Relaxed structures: Sr2ScPd7P3

In Sr2ScPd7P3, one Sr atom in 4 was replaced by K, Y or Ba. All runs used one cell of 26 atoms, in which the atoms and the lattice relaxed.

Sr2ScPd7P3 (I-4m2), relaxed in r2SCAN+SOC:
{"group": "I-4m2", "cell": {"a": 4.16, "c": 26.842}, "sites": [["P", "2c", 0, 0.5, 0.25], ["P", "4e", 0, 0, 0.3814], ["Pd", "2b", 0, 0, 0.5], ["Pd", "4e", 0, 0, 0.2915], ["Pd", "4f", 0, 0.5, 0.0702], ["Pd", "4f", 0, 0.5, 0.5712], ["Sc", "2a", 0, 0, 0], ["Sr", "4e", 0, 0, 0.1647]]}

Sr2ScPd7P3 (I-4m2), relaxed in HSE06:
{"group": "I-4m2", "cell": {"a": 4.174, "c": 26.593}, "sites": [["P", "2c", 0, 0.5, 0.25], ["P", "4e", 0, 0, 0.3818], ["Pd", "2b", 0, 0, 0.5], ["Pd", "4e", 0, 0, 0.2907], ["Pd", "4f", 0, 0.5, 0.0704], ["Pd", "4f", 0, 0.5, 0.5715], ["Sc", "2a", 0, 0, 0], ["Sr", "4e", 0, 0, 0.1648]]}

Sr2ScPd7P3 (I-4m2), relaxed in HSE12s:
{"group": "I-4m2", "cell": {"a": 4.178, "c": 26.507}, "sites": [["P", "2c", 0, 0.5, 0.25], ["P", "4e", 0, 0, 0.3822], ["Pd", "2b", 0, 0, 0.5], ["Pd", "4e", 0, 0, 0.2908], ["Pd", "4f", 0, 0.5, 0.0704], ["Pd", "4f", 0, 0.5, 0.5714], ["Sc", "2a", 0, 0, 0], ["Sr", "4e", 0, 0, 0.1647]]}

K substituting for Sr in Sr2ScPd7P3 (I-4m2), 1 in 4, relaxed in r2SCAN:
26
Lattice="4.1729 4.1363 0 4.1729 -4.1363 0 -2.0865 2.0682 -13.4428" pbc="T T T"
Sc 2.086 -2.068 -13.433
Pd -0.002 2.068 -11.558
Pd 4.175 2.068 -11.558
Pd 2.086 0 -11.533
Pd 2.087 4.136 -11.533
P 0 0 -10.266
P 4.173 0 -10.267
Sr 2.086 -2.068 -9.013
K 2.086 2.068 -9.015
Pd 0 0 -7.83
Pd 4.173 0 -7.829
P 4.16 -2.068 -6.707
P 4.186 2.068 -6.707
Pd 2.086 -2.068 -5.598
Pd 2.086 2.068 -5.622
Sr 0 0 -4.422
Sr 4.173 0 -4.421
P 2.086 -2.068 -3.188
P 2.086 2.068 -3.2
Pd 4.174 -2.07 -1.889
Pd 2.085 0.002 -1.915
Pd 6.261 -0.002 -1.915
Pd 4.172 2.07 -1.889
Pd 2.086 -2.068 -0.004
Sc 4.173 0 -0.003
Pd 2.086 2.068 -0.002

K substituting for Sr in Sr2ScPd7P3 (I-4m2), 1 in 4, relaxed in PBEsol:
26
Lattice="4.127 4.0939 0 4.127 -4.0939 0 -2.0635 2.047 -13.3606" pbc="T T T"
Sc 2.063 -2.047 -13.353
Pd 2.063 -0.002 -11.455
Pd -0.004 2.047 -11.476
Pd 4.131 2.047 -11.476
Pd 2.064 4.095 -11.455
P 0 0 -10.188
P 4.127 0 -10.188
Sr 2.063 -2.047 -8.953
K 2.063 2.047 -8.956
Pd 0 0 -7.776
Pd 4.127 0 -7.776
P 4.118 -2.047 -6.667
P 4.136 2.047 -6.667
Pd 2.063 -2.047 -5.573
Pd 2.063 2.047 -5.588
Sr 0 0 -4.399
Sr 4.127 0 -4.398
P 2.063 -2.047 -3.182
P 2.063 2.047 -3.19
Pd 4.128 -2.048 -1.89
Pd 2.062 0.001 -1.912
Pd 6.192 -0.001 -1.912
Pd 4.126 2.048 -1.89
Pd 2.063 -2.047 -0.004
Sc 4.127 0 -0.001
Pd 2.063 2.047 -0.003

K substituting for Sr in Sr2ScPd7P3 (I-4m2), 1 in 4, relaxed in HSE06:
26
Lattice="4.184 4.1502 0 4.1838 -4.1501 0 -2.0919 2.075 -13.3278" pbc="T T T"
Sc 2.092 -2.075 -13.316
Pd -0.004 2.075 -11.456
Pd 4.188 2.075 -11.456
Pd 2.092 0 -11.425
Pd 2.092 4.15 -11.425
P 0 0 -10.181
P 4.184 0 -10.182
Sr 2.092 -2.075 -8.937
K 2.092 2.075 -8.94
Pd 0 0 -7.744
Pd 4.184 0 -7.743
P 4.17 -2.075 -6.648
P 4.198 2.075 -6.648
Pd 2.092 -2.075 -5.566
Pd 2.092 2.075 -5.593
Sr 0 0 -4.384
Sr 4.184 0 -4.382
P 2.092 -2.075 -3.153
P 2.092 2.075 -3.166
Pd 4.185 -2.077 -1.881
Pd 2.09 0.002 -1.907
Pd 6.278 -0.002 -1.907
Pd 4.183 2.077 -1.881
Pd 2.092 -2.075 -0.005
Sc 4.184 0 -0.003
Pd 2.092 2.075 -0.003

K substituting for Sr in Sr2ScPd7P3 (I-4m2), 1 in 4, relaxed in HSE12s:
26
Lattice="4.1926 4.1509 0 4.1927 -4.151 0 -2.0963 2.0755 -13.2832" pbc="T T T"
Sc 2.096 -2.075 -13.272
Pd 2.096 -0.001 -11.39
Pd -0.004 2.075 -11.42
Pd 4.196 2.076 -11.42
Pd 2.097 4.151 -11.39
P 0 0 -10.167
P 4.193 0 -10.168
Sr 2.096 -2.075 -8.908
K 2.096 2.075 -8.911
Pd 0 0 -7.718
Pd 4.193 0 -7.717
P 4.177 -2.076 -6.621
P 4.208 2.076 -6.621
Pd 2.096 2.075 -5.575
Pd 2.096 -2.075 -5.546
Sr 0 0 -4.365
Sr 4.193 0 -4.363
P 2.096 -2.075 -3.13
P 2.096 2.075 -3.143
Pd 4.194 -2.078 -1.873
Pd 2.094 0.002 -1.898
Pd 6.291 -0.002 -1.898
Pd 4.191 2.078 -1.873
Pd 2.096 -2.075 -0.005
Sc 4.193 0 -0.004
Pd 2.096 2.075 -0.003

Y substituting for Sr in Sr2ScPd7P3 (I-4m2), 1 in 4, relaxed in r2SCAN:
26
Lattice="4.1239 4.1505 0 4.1239 -4.1505 0 -2.0619 2.0753 -13.3945" pbc="T T T"
Sc 2.062 -2.075 -13.383
Pd 0 0 -13.376
Pd 4.124 0 -13.378
Sc 2.062 2.075 -13.392
Pd 0.02 2.075 -11.468
Pd 4.104 2.075 -11.468
Pd 2.062 0.021 -11.445
Pd 2.062 4.13 -11.445
P 0 0 -10.193
P 4.124 0 -10.194
Sr 2.062 -2.075 -8.982
Y 2.062 2.075 -8.946
Pd 0 0 -7.832
Pd 4.124 0 -7.833
P 0.046 2.075 -6.753
P 4.078 2.075 -6.753
Pd 2.062 -2.075 -5.643
Pd 2.062 2.075 -5.595
Sr 0 0 -4.436
Sr 4.124 0 -4.436
P 2.062 -2.075 -3.204
P 2.062 2.075 -3.182
Pd 4.121 -2.076 -1.882
Pd 2.061 -0.003 -1.909
Pd 6.187 0.003 -1.909
Pd 4.127 2.076 -1.882

Y substituting for Sr in Sr2ScPd7P3 (I-4m2), 1 in 4, relaxed in PBEsol:
26
Lattice="4.084 4.1095 0 4.084 -4.1095 0 -2.042 2.0547 -13.2989" pbc="T T T"
Sc 2.042 -2.055 -13.287
Pd 0 0 -13.282
Pd 4.084 0 -13.284
Sc 2.042 2.055 -13.297
Pd 2.042 0.019 -11.357
Pd 0.019 2.055 -11.377
Pd 4.065 2.055 -11.377
Pd 2.042 4.09 -11.357
P 0 0 -10.11
P 4.084 0 -10.11
Sr 2.042 -2.055 -8.915
Y 2.042 2.055 -8.886
Pd 0 0 -7.765
Pd 4.084 0 -7.765
P 0.038 2.055 -6.7
P 4.046 2.055 -6.7
Pd 2.042 -2.055 -5.606
Pd 2.042 2.055 -5.568
Sr 0 0 -4.405
Sr 4.084 0 -4.404
P 2.042 -2.055 -3.192
P 2.042 2.055 -3.174
Pd 4.082 -2.056 -1.88
Pd 2.041 -0.002 -1.904
Pd 6.127 0.002 -1.904
Pd 4.086 2.056 -1.88

Y substituting for Sr in Sr2ScPd7P3 (I-4m2), 1 in 4, relaxed in HSE06:
26
Lattice="4.1342 4.159 0 4.1345 -4.1592 0 -2.0672 2.0796 -13.2975" pbc="T T T"
Sc 2.067 -2.08 -13.285
Pd 0 0 -13.278
Pd 4.134 0 -13.28
Sc 2.067 2.08 -13.294
Pd 2.067 0.021 -11.351
Pd 0.021 2.08 -11.377
Pd 4.113 2.079 -11.377
Pd 2.067 4.138 -11.351
P 0 0 -10.129
P 4.134 0 -10.131
Sr 2.067 -2.08 -8.912
Y 2.067 2.079 -8.869
Pd 0 0 -7.768
Pd 4.134 0 -7.77
P 0.048 2.08 -6.712
P 4.086 2.079 -6.712
Pd 2.067 -2.08 -5.615
Pd 2.067 2.08 -5.567
Sr 0 0 -4.409
Sr 4.134 0 -4.41
P 2.067 -2.08 -3.168
P 2.067 2.079 -3.148
Pd 4.132 -2.08 -1.875
Pd 2.067 -0.002 -1.9
Pd 6.202 0.002 -1.9
Pd 4.137 2.08 -1.875

Y substituting for Sr in Sr2ScPd7P3 (I-4m2), 1 in 4, relaxed in HSE12s:
26
Lattice="4.1368 4.163 0 4.137 -4.1632 0 -2.0685 2.0816 -13.2541" pbc="T T T"
Sc 2.068 2.082 -13.251
Sc 2.069 -2.082 -13.243
Pd 0 0 -13.234
Pd 4.137 0 -13.236
Pd 2.068 0.021 -11.314
Pd 0.02 2.082 -11.341
Pd 4.116 2.081 -11.341
Pd 2.069 4.142 -11.314
P 0 0 -10.104
P 4.137 0 -10.106
Sr 2.069 -2.082 -8.884
Y 2.068 2.082 -8.84
Pd 0 0 -7.745
Pd 4.137 0 -7.747
P 0.051 2.082 -6.693
P 4.086 2.081 -6.693
Pd 2.069 -2.082 -5.598
Pd 2.068 2.082 -5.545
Sr 0 0 -4.394
Sr 4.137 0 -4.395
P 2.069 -2.082 -3.147
P 2.068 2.082 -3.127
Pd 4.135 -2.082 -1.867
Pd 2.068 -0.002 -1.892
Pd 6.206 0.002 -1.892
Pd 4.139 2.082 -1.867

Ba substituting for Sr in Sr2ScPd7P3 (I-4m2), 1 in 4, relaxed in r2SCAN:
26
Lattice="4.1932 4.1751 0 4.1932 -4.1751 0 -2.0966 2.0876 -13.4678" pbc="T T T"
Pd 2.097 -0.014 -11.597
Pd -0.01 2.087 -11.62
Pd 4.203 2.088 -11.62
Pd 2.096 4.189 -11.597
P 0 0 -10.334
P 4.193 0 -10.333
Sr 2.097 -2.088 -9.032
Ba 2.097 2.088 -9.012
Pd 0 0 -7.832
Pd 4.193 0 -7.831
P 4.16 -2.088 -6.681
P 4.226 2.088 -6.681
Pd 2.097 -2.088 -5.56
Pd 2.097 2.088 -5.585
Sr 0 0 -4.418
Sr 4.193 0 -4.419
P 2.097 -2.088 -3.159
P 2.097 2.088 -3.173
Pd 4.195 -2.086 -1.886
Pd 2.098 0.002 -1.913
Pd 6.288 -0.002 -1.913
Pd 4.192 2.086 -1.886
Pd 2.097 -2.088 -0.02
Sc 0 0 -0.021
Sc 4.193 0 -0.008
Pd 2.097 2.088 -0.018

Ba substituting for Sr in Sr2ScPd7P3 (I-4m2), 1 in 4, relaxed in PBEsol:
26
Lattice="4.1456 4.128 0 4.1456 -4.128 0 -2.0728 2.064 -13.382" pbc="T T T"
Pd 2.073 -0.012 -11.509
Pd -0.008 2.064 -11.529
Pd 4.153 2.064 -11.529
Pd 2.073 4.14 -11.509
P 0 0 -10.248
P 4.146 0 -10.247
Sr 2.073 -2.064 -8.97
Ba 2.073 2.064 -8.95
Pd 0 0 -7.782
Pd 4.146 0 -7.78
P 4.117 -2.064 -6.645
P 4.175 2.064 -6.645
Pd 2.073 2.064 -5.56
Pd 2.073 -2.064 -5.535
Sr 0 0 -4.397
Sr 4.146 0 -4.397
P 2.073 -2.064 -3.153
P 2.073 2.064 -3.168
Pd 4.147 -2.063 -1.886
Pd 2.074 0.002 -1.909
Pd 6.217 -0.002 -1.909
Pd 4.144 2.063 -1.886
Pd 2.073 -2.064 -0.017
Sc 0 0 -0.019
Sc 4.146 0 -0.008
Pd 2.073 2.064 -0.015

Ba substituting for Sr in Sr2ScPd7P3 (I-4m2), 1 in 4, relaxed in r2SCAN+SOC:
26
Lattice="4.1927 4.1744 0 4.1926 -4.1743 0 -2.0963 2.0872 -13.4707" pbc="T T T"
Pd 2.096 -0.014 -11.599
Pd -0.01 2.087 -11.622
Pd 4.202 2.087 -11.622
Pd 2.096 4.188 -11.599
P 0 0 -10.335
P 4.193 0 -10.334
Sr 2.096 -2.087 -9.034
Ba 2.096 2.087 -9.013
Pd 0 0 -7.834
Pd 4.193 0 -7.833
P 4.16 -2.088 -6.683
P 4.226 2.088 -6.683
Pd 2.096 -2.087 -5.562
Pd 2.096 2.087 -5.587
Sr 0 0 -4.419
Sr 4.193 0 -4.42
P 2.096 -2.087 -3.161
P 2.096 2.087 -3.175
Pd 4.194 -2.086 -1.886
Pd 2.098 0.002 -1.913
Pd 6.287 -0.002 -1.913
Pd 4.191 2.086 -1.886
Pd 2.096 -2.087 -0.02
Sc 0 0 -0.021
Sc 4.193 0 -0.009
Pd 2.096 2.087 -0.018

Ba substituting for Sr in Sr2ScPd7P3 (I-4m2), 1 in 4, relaxed in HSE06:
26
Lattice="4.2021 4.187 0 4.202 -4.1869 0 -2.101 2.0935 -13.3576" pbc="T T T"
Pd 2.101 -0.014 -11.494
Pd -0.009 2.094 -11.516
Pd 4.211 2.093 -11.516
Pd 2.101 4.201 -11.494
P 0 0 -10.255
P 4.202 0 -10.254
Sr 2.101 -2.093 -8.955
Ba 2.101 2.094 -8.939
Pd 0 0 -7.753
Pd 4.202 0 -7.75
P 4.173 -2.094 -6.623
P 4.231 2.094 -6.623
Pd 2.101 -2.093 -5.534
Pd 2.101 2.094 -5.549
Sr 0 0 -4.386
Sr 4.202 0 -4.387
P 2.101 -2.093 -3.128
P 2.101 2.094 -3.136
Pd 4.203 -2.092 -1.879
Pd 2.103 0.001 -1.907
Pd 6.301 -0.001 -1.907
Pd 4.201 2.092 -1.879
Pd 2.101 -2.093 -0.02
Sc 0 0 -0.02
Sc 4.202 0 -0.008
Pd 2.101 2.094 -0.019

Ba substituting for Sr in Sr2ScPd7P3 (I-4m2), 1 in 4, relaxed in HSE12s:
26
Lattice="4.208 4.1923 0 4.208 -4.1923 0 -2.104 2.0961 -13.3094" pbc="T T T"
Pd 2.104 -0.014 -11.457
Pd -0.009 2.096 -11.479
Pd 4.217 2.096 -11.479
Pd 2.103 4.207 -11.457
P 0 0 -10.234
P 4.208 0 -10.232
Sr 2.104 -2.096 -8.925
Ba 2.104 2.096 -8.908
Pd 0 0 -7.725
Pd 4.208 0 -7.722
P 4.177 -2.097 -6.597
P 4.239 2.097 -6.597
Pd 2.104 -2.096 -5.511
Pd 2.104 2.096 -5.525
Sr 0 0 -4.368
Sr 4.208 0 -4.369
P 2.104 -2.096 -3.104
P 2.104 2.096 -3.11
Pd 4.209 -2.095 -1.87
Pd 2.106 0.001 -1.898
Pd 6.31 -0.001 -1.898
Pd 4.207 2.095 -1.87
Pd 2.104 -2.096 -0.021
Sc 0 0 -0.021
Sc 4.208 0 -0.008
Pd 2.104 2.096 -0.021
